Relaxed structures from a DFT study of these cases:
- an O vacancy with added F near the interface of amorphous HfO2 on amorphous Al2O3
- an O vacancy near the interface of amorphous HfO2 on amorphous Al2O3

They can include metastable forms and reference structures, such as a clean host or a free molecule. Learned potentials proposed many of the starting structures, and made any amorphous part.

A periodic cell (Al52Hf40O157, charge +1, net moment 1 μB), relaxed in HSE06:
249
Lattice="11 0 0 0 11 0 0 0 23.3476" pbc="T T T"
Al 3.31 7.171 0.021
O 0.763 4.524 0.154
Hf 0.051 6.559 0.239
Hf 1.195 9.512 0.348
Hf 4.701 2.3 0.437
O 2.416 0.18 0.537
O 9.683 3.074 0.517
O 3.763 5.463 0.528
O 7.141 7.275 0.597
Hf 8.178 1.841 0.807
Hf 4.528 9.998 0.97
Hf 8.083 8.947 1.09
O 1.748 7.614 1.163
O 10.07 8.235 1.153
O 4.426 7.83 1.329
O 8.596 10.984 1.477
O 7.468 4.995 1.579
O 1.003 1.948 1.686
O 6.326 9.826 1.801
Hf 5.353 5.814 1.851
O 4.41 1.152 2.003
O 5.066 3.755 1.955
O 10.191 5.65 2.014
Hf 0.083 3.779 2.149
O 0.889 9.854 2.36
O 7.074 1.762 2.626
O 3.44 9.937 2.638
Hf 2.358 0.722 2.752
O 1.645 4.412 3.056
Hf 2.908 8.001 3.058
Hf 10.679 8.315 3.148
O 8.451 9.024 3.167
Hf 8.434 5.263 3.315
O 3.914 6.28 3.322
Hf 7.396 10.885 3.366
O 9.545 3.489 3.527
O 6.604 6.459 3.501
Hf 5.295 2.63 3.662
O 1.202 7.176 3.701
O 3.493 1.811 4.14
O 9.427 6.952 4.189
O 7.093 3.966 4.335
O 1.27 0.845 4.447
O 8.973 0.555 4.48
O 4.513 4.228 4.601
Hf 2.61 5.166 4.598
Hf 7.474 7.928 4.734
O 6.379 9.746 4.74
O 3.239 8.527 4.942
Hf 8.393 2.503 5.034
O 10.775 9.134 4.979
O 6.454 1.561 5.155
Hf 10.774 0.086 5.471
O 1.916 3.513 5.566
Hf 5.72 5.555 5.615
O 7.755 6.04 5.752
O 5.774 7.58 5.87
Hf 4.648 9.268 6.025
O 4.17 0.247 6.107
Hf 2.626 1.618 6.083
O 1.329 6.047 6.051
Hf 10.514 7.177 6.102
O 10.29 2.059 6.17
O 10.062 5.088 6.154
O 8.588 8.588 6.236
O 3.819 5.858 6.463
O 1.405 0.008 6.832
O 8.13 3.161 6.905
O 4.34 2.793 6.982
Hf 0.662 4.128 6.999
Hf 5.653 1.225 7.176
O 0.904 8.19 7.331
O 9.897 10.611 7.413
O 7.728 0.797 7.497
O 6.282 4.994 7.496
Hf 8.41 5.103 7.468
Hf 7.918 9.811 7.59
Hf 2.555 6.944 7.652
O 5.88 10.106 7.698
O 1.606 2.418 7.83
O 3.697 8.687 7.842
O 9.566 6.908 7.883
Hf 9.43 1.758 8.048
O 10.098 3.781 8.406
O 1.514 5.32 8.405
Hf 0.647 9.93 8.361
Hf 4.876 4.02 8.576
O 3.877 0.794 8.716
O 5.997 2.353 8.909
O 4.125 5.879 9.292
O 10.994 0.801 9.374
O 8.378 9.213 9.388
Hf 4.277 9.924 9.424
Hf 2.188 1.655 9.621
O 8.372 5.439 9.564
O 3.214 3.487 9.676
O 2.112 10.332 9.748
O 2.255 7.289 9.934
Hf 9.427 7.332 9.877
O 10.995 8.648 9.923
O 8.88 2.168 9.964
O 5.791 8.453 10.029
Hf 2.228 5.208 10.281
Hf 9.652 4.035 10.386
O 0.828 3.751 10.536
O 5.839 10.938 10.46
Hf 5.521 1.892 10.841
O 5.61 3.979 10.764
Hf 4.523 7.132 10.852
O 10.513 5.987 10.984
Hf 7.237 9.592 11.082
O 3.626 8.947 11.233
Hf 10.169 0.871 11.294
O 3.647 1.488 11.267
Hf 1.511 8.886 11.352
O 8.403 7.858 11.544
O 1.212 1.455 11.625
O 8.237 0.268 11.766
Al 6.566 4.725 11.983
O 3.224 5.942 12.008
O 6.159 6.459 11.987
O 10.085 2.821 12.065
O 10.961 10.12 12.089
Al 0.842 3.18 12.23
O 6.443 2.091 12.656
Al 10.767 6.207 12.727
Al 2.699 1.206 12.753
O 1.093 7.424 12.809
Al 7.454 7.284 12.971
O 6.81 9.057 13.006
O 0.701 4.767 13.095
O 2.101 10.457 13.219
Al 8.094 1.344 13.29
O 2.204 2.883 13.379
O 9.058 6.08 13.425
O 9.837 0.801 13.618
Al 2.744 6.599 13.619
O 4.219 0.65 13.665
O 6.685 4.603 13.781
Al 0.313 10.678 13.853
O 3.513 8.193 14.005
Al 5.604 1.56 14.169
Al 8.408 4.551 14.205
O 8.617 2.817 14.268
Al 3.55 10.014 14.263
O 7.008 0.489 14.484
O 4.423 5.89 14.453
Al 6.812 9.736 14.646
Al 1.518 4.08 14.681
O 6.797 7.263 14.746
O 0.832 1.19 14.914
Al 10.211 2.118 14.91
Al 4.889 7.553 15.023
Al 5.451 4.652 15.083
O 1.979 5.822 15.073
O 10.766 9.652 15.192
O 5.256 2.865 15.327
O 10.785 3.844 15.323
O 5.169 9.487 15.273
O 8.18 9.211 15.637
O 3.029 10.78 15.779
O 8.413 5.212 15.876
O 2.369 3.18 15.995
Al 8.171 7.382 15.962
Al 2.172 1.327 16.05
O 9.95 7.102 16.171
O 9.588 1.223 16.297
Al 9.304 10.428 16.36
Al 10.24 5.203 16.472
Al 0.047 8.475 16.483
O 4.32 7.36 16.688
Al 2.264 6.264 16.807
O 5.858 4.897 16.866
Al 4.334 10.331 16.991
Al 5.497 2.446 17.108
O 1.615 7.937 17.132
O 5.275 0.775 17.18
O 7.241 2.863 17.362
Al 7.617 4.662 17.387
O 0.712 5.533 17.36
O 7.343 7.197 17.528
Al 8.489 1.658 17.576
O 10.351 9.714 17.622
O 8.014 10.978 17.634
O 2.481 1.543 17.751
Al 2.541 3.38 17.782
Al 5.598 7.66 17.841
O 3.18 5.181 17.881
O 9.594 4.39 17.963
O 5.536 9.386 18.026
O 2.969 10.078 18.207
O 4.405 3.18 18.383
Al 4.884 4.997 18.435
Al 2.115 8.666 18.677
Al 6.901 10.24 18.736
O 1.172 3.55 18.945
Al 0.166 5.051 19.045
O 9.126 2.063 19.135
O 7.625 5.136 19.102
O 5.307 6.59 19.176
Al 10.697 10.39 19.235
Al 2.685 0.514 19.257
Al 8.01 6.978 19.306
O 9.731 6.884 19.518
O 7.657 8.858 19.54
O 0.86 0.644 19.564
Al 8.835 3.846 19.608
O 0.674 8.994 19.66
O 3.057 7.938 19.943
O 1.127 6.268 19.961
O 6.705 0.443 20.093
Al 1.01 2.32 20.205
O 2.762 2.01 20.274
O 5.356 4.443 20.252
Al 3.983 3.23 20.391
O 9.452 10.792 20.388
Al 8.27 1.289 20.538
Al 0.012 7.566 20.456
O 3.783 10.661 20.541
O 10.287 4.227 20.557
Al 2.696 6.329 20.785
O 7.851 3.051 20.873
Al 5.715 6.093 20.983
O 7.256 6.985 21.018
O 2.992 4.551 21.122
Al 3.976 8.907 21.145
Al 7.243 8.719 21.247
Al 5.284 0.323 21.257
O 5.074 2.261 21.42
O 5.661 9.39 21.542
Al 6.394 3.497 21.646
O 4.321 6.981 21.713
O 0.497 2.424 21.917
Al 9.55 10.638 22.134
O 0.071 8.092 22.164
O 8.486 1.02 22.31
Al 10.387 3.875 22.365
O 6.388 5.103 22.407
O 1.943 6.359 22.429
O 8.396 9.324 22.442
O 9.446 5.538 22.725
O 3.123 8.981 22.784
Al 2.515 4.581 22.898
O 0.08 10.958 22.892
O 5.172 0.409 23.032
O 2.837 2.82 23.232
Al 1.36 1.574 23.294
O 6.631 2.731 23.301
Al 7.776 5.741 23.319

A periodic cell (Al52Hf40O157), relaxed in HSE06:
249
Lattice="11 0 0 0 11 0 0 0 23.3476" pbc="T T T"
Al 3.308 7.175 0.017
O 0.76 4.53 0.153
Hf 0.043 6.564 0.249
Hf 1.193 9.521 0.336
Hf 4.699 2.301 0.437
O 2.412 0.188 0.519
O 9.677 3.076 0.51
O 3.758 5.467 0.523
O 7.135 7.281 0.593
Hf 8.171 1.844 0.802
Hf 4.516 10.004 0.97
Hf 8.065 8.957 1.088
O 1.743 7.625 1.153
O 10.044 8.229 1.154
O 4.42 7.831 1.33
O 8.59 10.99 1.471
O 7.455 4.996 1.58
O 1.002 1.958 1.68
O 6.312 9.836 1.802
Hf 5.338 5.815 1.86
O 4.394 1.145 1.996
O 5.051 3.755 1.958
O 10.172 5.637 2.004
Hf 0.072 3.784 2.155
O 0.855 9.887 2.333
O 7.046 1.76 2.601
O 3.406 9.934 2.622
Hf 2.345 0.73 2.752
O 1.621 4.428 3.071
Hf 2.888 7.995 3.058
Hf 10.647 8.373 3.149
O 8.431 9.043 3.166
Hf 8.421 5.266 3.319
O 3.886 6.27 3.317
Hf 7.377 10.9 3.38
O 9.533 3.488 3.525
O 6.588 6.465 3.49
Hf 5.29 2.63 3.667
O 1.159 7.223 3.686
O 3.486 1.816 4.138
O 9.405 6.966 4.17
O 7.082 3.961 4.328
O 1.258 0.859 4.441
O 8.965 0.574 4.477
O 4.507 4.224 4.617
Hf 2.606 5.152 4.627
Hf 7.452 7.929 4.73
O 6.358 9.746 4.733
O 3.225 8.54 4.929
Hf 8.381 2.514 5.048
O 10.742 9.172 4.977
O 6.455 1.545 5.134
Hf 10.764 0.115 5.484
O 1.904 3.504 5.577
Hf 5.698 5.555 5.646
O 7.734 6.04 5.745
O 5.761 7.583 5.868
O 1.292 6.048 6.033
Hf 4.628 9.263 6.034
O 4.17 0.246 6.094
Hf 2.63 1.62 6.1
O 10.036 5.075 6.129
Hf 10.491 7.173 6.079
O 10.28 2.084 6.188
O 8.569 8.589 6.226
O 3.79 5.895 6.437
O 1.403 0.012 6.821
O 8.091 3.159 6.91
O 4.343 2.787 7.012
Hf 0.619 4.097 7.007
Hf 5.636 1.214 7.2
O 0.879 8.21 7.294
O 9.887 10.624 7.411
O 7.715 0.802 7.505
O 6.258 4.995 7.512
Hf 8.408 5.104 7.475
Hf 2.491 6.953 7.643
Hf 7.914 9.816 7.585
O 5.875 10.088 7.695
O 1.598 2.401 7.834
O 3.682 8.67 7.838
O 9.577 6.908 7.861
Hf 9.407 1.784 8.08
O 10.04 3.802 8.422
O 1.564 5.252 8.355
Hf 0.634 9.939 8.36
O 3.868 0.747 8.693
Hf 4.896 4.011 8.652
O 5.995 2.318 8.934
O 4.143 5.888 9.342
O 10.998 0.801 9.37
O 8.355 9.21 9.376
Hf 4.286 9.87 9.437
O 8.339 5.488 9.527
Hf 2.221 1.64 9.616
O 3.199 3.483 9.68
O 2.066 7.252 9.838
O 2.115 10.302 9.753
Hf 9.398 7.327 9.87
O 10.942 8.691 9.9
O 8.873 2.152 9.993
O 5.813 8.435 10.037
Hf 2.205 5.229 10.269
Hf 9.541 4.046 10.499
O 5.831 10.92 10.47
O 0.789 3.82 10.568
O 5.644 3.977 10.771
Hf 5.573 1.889 10.885
Hf 4.661 7.044 10.912
O 10.446 6.013 11.023
Hf 7.251 9.598 11.096
O 3.614 8.826 11.18
Hf 10.202 0.854 11.298
O 3.69 1.491 11.264
Hf 1.5 8.825 11.293
O 8.42 7.891 11.548
O 1.256 1.469 11.595
O 8.263 0.255 11.778
Al 6.84 4.65 11.905
O 3.202 5.983 11.985
O 6.256 6.409 11.988
O 10.118 2.76 12.098
O 0.005 10.112 12.09
Al 0.852 3.193 12.224
Al 2.726 1.217 12.746
O 6.484 2.059 12.687
Al 10.748 6.233 12.757
O 1.096 7.427 12.815
Al 7.5 7.275 12.986
O 6.804 9.047 13.01
O 0.667 4.772 13.119
O 2.131 10.487 13.238
Al 8.131 1.335 13.312
O 2.213 2.897 13.375
O 9.076 6.208 13.53
O 9.855 0.762 13.649
Al 2.739 6.62 13.613
O 4.253 0.652 13.661
O 6.679 4.589 13.785
Al 0.347 10.666 13.858
O 3.527 8.207 14.007
Al 8.409 4.543 14.122
Al 5.639 1.545 14.187
O 8.644 2.802 14.304
Al 3.57 10.029 14.269
O 4.413 5.889 14.444
O 7.037 0.467 14.511
Al 1.524 4.088 14.682
Al 6.827 9.71 14.656
O 6.78 7.275 14.757
O 0.855 1.192 14.92
Al 10.235 2.109 14.92
Al 4.894 7.544 15.019
Al 5.453 4.639 15.051
O 1.981 5.836 15.071
O 10.802 9.64 15.202
O 5.259 2.841 15.344
O 5.179 9.493 15.293
O 10.82 3.823 15.351
O 8.212 9.187 15.629
O 3.064 10.809 15.786
O 8.431 5.199 15.852
Al 8.194 7.34 15.934
Al 2.193 1.344 16.047
O 2.398 3.193 15.992
O 9.968 7.089 16.203
O 9.624 1.21 16.315
Al 9.322 10.417 16.351
Al 10.254 5.192 16.463
Al 0.056 8.463 16.494
O 4.313 7.347 16.684
Al 2.285 6.269 16.804
O 5.855 4.888 16.855
Al 4.349 10.333 16.997
Al 5.508 2.442 17.119
O 1.625 7.934 17.142
O 5.297 0.768 17.253
O 7.254 2.86 17.363
Al 7.619 4.663 17.357
O 0.734 5.523 17.356
O 7.351 7.187 17.509
Al 8.502 1.652 17.567
O 10.357 9.707 17.627
O 8.018 10.973 17.62
O 2.486 1.555 17.753
Al 2.546 3.393 17.779
Al 5.606 7.648 17.822
O 3.19 5.185 17.893
O 9.615 4.394 17.968
O 5.532 9.37 18.026
O 2.969 10.083 18.205
O 4.412 3.182 18.392
Al 4.897 4.996 18.429
Al 2.118 8.671 18.68
Al 6.889 10.252 18.716
O 1.182 3.552 18.951
Al 0.171 5.049 19.035
O 9.131 2.061 19.13
O 7.627 5.135 19.079
O 5.316 6.591 19.168
Al 10.699 10.39 19.234
Al 2.689 0.52 19.252
Al 8.009 6.982 19.287
O 9.726 6.898 19.523
O 7.654 8.868 19.522
O 0.862 0.646 19.561
Al 8.836 3.849 19.593
O 0.68 8.998 19.67
O 3.06 7.937 19.942
O 1.122 6.269 19.961
O 6.706 0.444 20.089
Al 1.013 2.32 20.205
O 2.764 2.009 20.281
O 5.359 4.448 20.254
Al 3.985 3.232 20.383
O 9.453 10.794 20.386
Al 8.269 1.292 20.529
Al 0.011 7.568 20.459
O 3.785 10.661 20.537
O 10.283 4.23 20.555
Al 2.695 6.329 20.78
O 7.847 3.054 20.861
Al 5.719 6.099 20.976
O 7.257 6.992 21.001
O 2.993 4.553 21.119
Al 3.982 8.907 21.141
Al 7.246 8.726 21.227
Al 5.287 0.326 21.252
O 5.075 2.263 21.414
O 5.664 9.393 21.535
Al 6.393 3.503 21.639
O 4.324 6.984 21.71
O 0.498 2.43 21.915
Al 9.541 10.642 22.132
O 0.068 8.096 22.168
O 8.477 1.025 22.303
Al 10.384 3.882 22.362
O 6.395 5.11 22.399
O 1.942 6.364 22.424
O 8.388 9.329 22.437
O 9.442 5.545 22.724
O 3.127 8.986 22.778
Al 2.511 4.587 22.893
O 0.072 10.962 22.883
O 5.171 0.411 23.028
O 2.838 2.827 23.229
Al 1.361 1.586 23.29
O 6.625 2.739 23.295
Al 7.773 5.745 23.325

A periodic cell (Al52Hf40O157, charge +1, net moment 1 μB), relaxed in HSE06:
249
Lattice="11 0 0 0 11 0 0 0 23.3476" pbc="T T T"
Al 3.312 7.161 0.022
O 0.76 4.513 0.146
Hf 0.055 6.55 0.243
Hf 1.192 9.496 0.326
Hf 4.701 2.285 0.431
O 2.415 0.168 0.524
O 9.678 3.074 0.504
O 3.769 5.452 0.523
O 7.127 7.245 0.624
Hf 8.173 1.836 0.79
Hf 4.513 9.991 0.97
O 10.053 8.226 1.138
Hf 8.065 8.935 1.051
O 1.741 7.607 1.174
O 4.417 7.822 1.335
O 8.584 10.977 1.455
O 7.472 4.979 1.596
O 0.987 1.94 1.663
Hf 5.365 5.809 1.841
O 6.319 9.813 1.775
O 5.065 3.74 1.948
O 4.411 1.124 1.993
O 10.185 5.636 2.008
Hf 0.059 3.763 2.131
O 0.872 9.873 2.333
O 7.066 1.759 2.619
Hf 2.339 0.711 2.725
O 3.428 9.921 2.657
O 1.642 4.416 3.014
Hf 2.899 7.994 3.086
Hf 10.659 8.355 3.129
O 8.446 9.031 3.141
Hf 8.446 5.278 3.335
O 3.911 6.278 3.327
Hf 7.38 10.875 3.335
O 9.534 3.489 3.522
O 6.594 6.464 3.493
Hf 5.287 2.613 3.658
O 1.169 7.202 3.715
O 3.46 1.825 4.098
O 9.441 6.986 4.171
O 7.074 3.973 4.325
O 1.248 0.837 4.414
O 8.946 0.543 4.466
O 4.511 4.237 4.564
Hf 2.607 5.113 4.55
Hf 7.491 7.953 4.729
O 6.344 9.738 4.692
Hf 8.376 2.494 5.02
O 3.248 8.455 4.998
O 10.77 9.148 4.981
O 6.446 1.572 5.175
Hf 10.748 0.108 5.459
O 1.87 3.507 5.531
Hf 5.786 5.559 5.519
O 7.807 6.028 5.666
O 5.771 7.561 5.857
Hf 2.607 1.601 6.035
Hf 4.666 9.29 6.025
O 4.176 0.254 6.069
O 10.268 2.049 6.141
O 10.142 5.135 6.124
O 1.441 6.076 6.058
Hf 10.608 7.202 6.066
O 8.542 8.657 6.229
O 3.894 5.646 6.633
O 1.393 0.02 6.802
O 4.287 2.777 6.8
O 8.165 3.191 6.872
Hf 0.706 4.175 7.025
Hf 5.619 1.281 7.236
O 0.966 8.209 7.34
O 6.344 5.002 7.408
Hf 8.463 5.126 7.439
O 9.885 10.662 7.407
O 7.69 0.879 7.609
Hf 7.915 9.882 7.599
Hf 2.624 6.98 7.659
O 5.875 10.159 7.669
O 1.625 2.453 7.804
O 9.6 6.965 7.818
O 3.742 8.703 7.881
Hf 9.438 1.815 8.05
Hf 4.67 4.193 8.194
Hf 0.64 9.968 8.348
O 10.123 3.818 8.372
O 1.56 5.381 8.447
O 3.881 0.871 8.608
O 5.869 2.669 8.907
O 4.143 5.936 9.283
O 0.015 0.852 9.362
O 8.397 9.26 9.37
Hf 4.321 10.078 9.441
O 8.425 5.472 9.503
Hf 2.193 1.708 9.616
O 3.294 3.521 9.605
O 2.12 10.396 9.706
Hf 9.421 7.344 9.83
O 0.023 8.678 9.9
O 8.912 2.22 9.982
O 5.783 8.55 9.988
O 2.322 7.308 10.066
Hf 2.321 5.196 10.3
O 5.889 0.078 10.402
Hf 9.678 4.073 10.424
O 0.925 3.745 10.526
Hf 4.475 7.311 10.783
Hf 5.49 2.17 10.876
O 10.53 6.02 10.954
Hf 7.242 9.686 11.057
O 3.662 1.424 11.196
O 3.63 9.102 11.237
Hf 10.197 0.921 11.292
Hf 1.51 8.979 11.332
O 8.307 7.83 11.425
O 5.13 3.961 11.546
O 1.258 1.46 11.631
O 8.318 0.263 11.76
O 10.175 2.841 12.082
O 3.358 5.94 12.105
O 5.917 6.668 12.135
O 10.981 10.15 12.081
Al 0.909 3.202 12.229
Al 2.746 1.193 12.721
O 6.497 1.936 12.668
Al 10.695 6.216 12.7
Al 5.223 5.168 12.754
O 1.028 7.466 12.786
Al 7.435 7.303 12.902
O 6.891 9.107 12.98
O 0.788 4.849 13.055
O 2.124 10.425 13.221
Al 8.105 1.295 13.315
O 2.271 2.909 13.363
O 8.996 6.195 13.429
Al 2.498 6.676 13.543
O 9.864 0.796 13.629
O 4.231 0.633 13.653
O 6.576 4.542 13.867
Al 0.335 10.681 13.855
Al 8.322 4.527 14.033
O 3.492 8.112 13.989
Al 5.653 1.488 14.162
O 8.62 2.799 14.271
Al 3.587 9.986 14.254
O 4.524 5.655 14.4
O 7.044 0.424 14.56
Al 1.584 4.083 14.675
O 6.759 7.282 14.711
Al 6.836 9.658 14.655
O 0.884 1.19 14.885
Al 10.233 2.124 14.889
Al 4.888 7.459 14.949
O 2.048 5.829 15.062
O 5.156 9.427 15.224
O 10.804 9.635 15.185
O 10.861 3.827 15.282
Al 5.513 4.462 15.277
O 5.295 2.675 15.477
O 8.214 9.146 15.644
O 8.425 5.179 15.802
O 3.112 10.802 15.781
Al 8.202 7.292 15.886
Al 2.213 1.332 16.027
O 2.431 3.179 15.987
O 9.992 7.058 16.138
O 9.661 1.208 16.297
Al 10.274 5.18 16.411
Al 9.312 10.403 16.352
Al 0.061 8.445 16.474
O 4.301 7.19 16.599
Al 2.345 6.252 16.809
O 5.895 4.862 16.951
Al 4.313 10.274 17.03
O 1.635 7.91 17.136
Al 5.568 2.291 17.256
O 0.76 5.495 17.321
O 7.285 2.837 17.413
Al 7.686 4.675 17.386
O 5.39 0.605 17.516
O 7.362 7.099 17.466
Al 8.569 1.653 17.574
O 10.363 9.68 17.611
O 8.036 10.986 17.607
O 2.542 1.523 17.733
Al 2.571 3.357 17.781
Al 5.603 7.529 17.754
O 9.604 4.395 17.926
O 3.215 5.128 17.91
O 5.489 9.238 17.932
O 2.937 10.053 18.206
O 4.444 3.117 18.43
Al 4.917 4.93 18.496
Al 6.756 10.313 18.598
Al 2.093 8.64 18.691
O 1.176 3.514 18.917
Al 0.196 5.024 19.002
O 9.182 2.053 19.147
O 7.649 5.13 19.117
O 5.313 6.555 19.158
Al 10.687 10.366 19.22
Al 2.68 0.496 19.254
Al 7.993 7.008 19.269
O 7.569 8.899 19.432
O 0.852 0.63 19.525
O 9.707 6.941 19.505
Al 8.842 3.838 19.608
O 0.673 8.988 19.679
O 1.115 6.256 19.946
O 3.055 7.915 19.941
O 6.695 0.43 20.085
Al 0.985 2.297 20.186
O 2.741 1.988 20.282
O 5.346 4.432 20.285
Al 3.965 3.203 20.418
O 9.449 10.767 20.38
Al 8.267 1.262 20.514
O 10.3 4.229 20.536
Al 10.998 7.555 20.457
O 3.78 10.644 20.527
O 7.84 3.026 20.848
Al 2.689 6.312 20.782
Al 5.736 6.105 20.979
O 7.249 7.034 20.979
O 2.973 4.535 21.121
Al 3.978 8.888 21.139
Al 7.236 8.778 21.151
Al 5.284 0.305 21.253
O 5.068 2.249 21.433
O 5.65 9.391 21.542
Al 6.397 3.492 21.638
O 4.324 6.969 21.71
O 0.485 2.412 21.903
Al 9.545 10.629 22.124
O 0.079 8.081 22.168
O 8.488 1.017 22.296
Al 10.391 3.872 22.347
O 6.429 5.108 22.388
O 1.944 6.351 22.43
O 8.377 9.319 22.408
O 9.453 5.533 22.718
O 3.119 8.968 22.779
Al 2.513 4.57 22.9
O 0.081 10.949 22.874
O 5.168 0.396 23.03
O 2.834 2.807 23.226
Al 1.353 1.562 23.274
O 6.629 2.732 23.294
Al 7.793 5.723 23.34
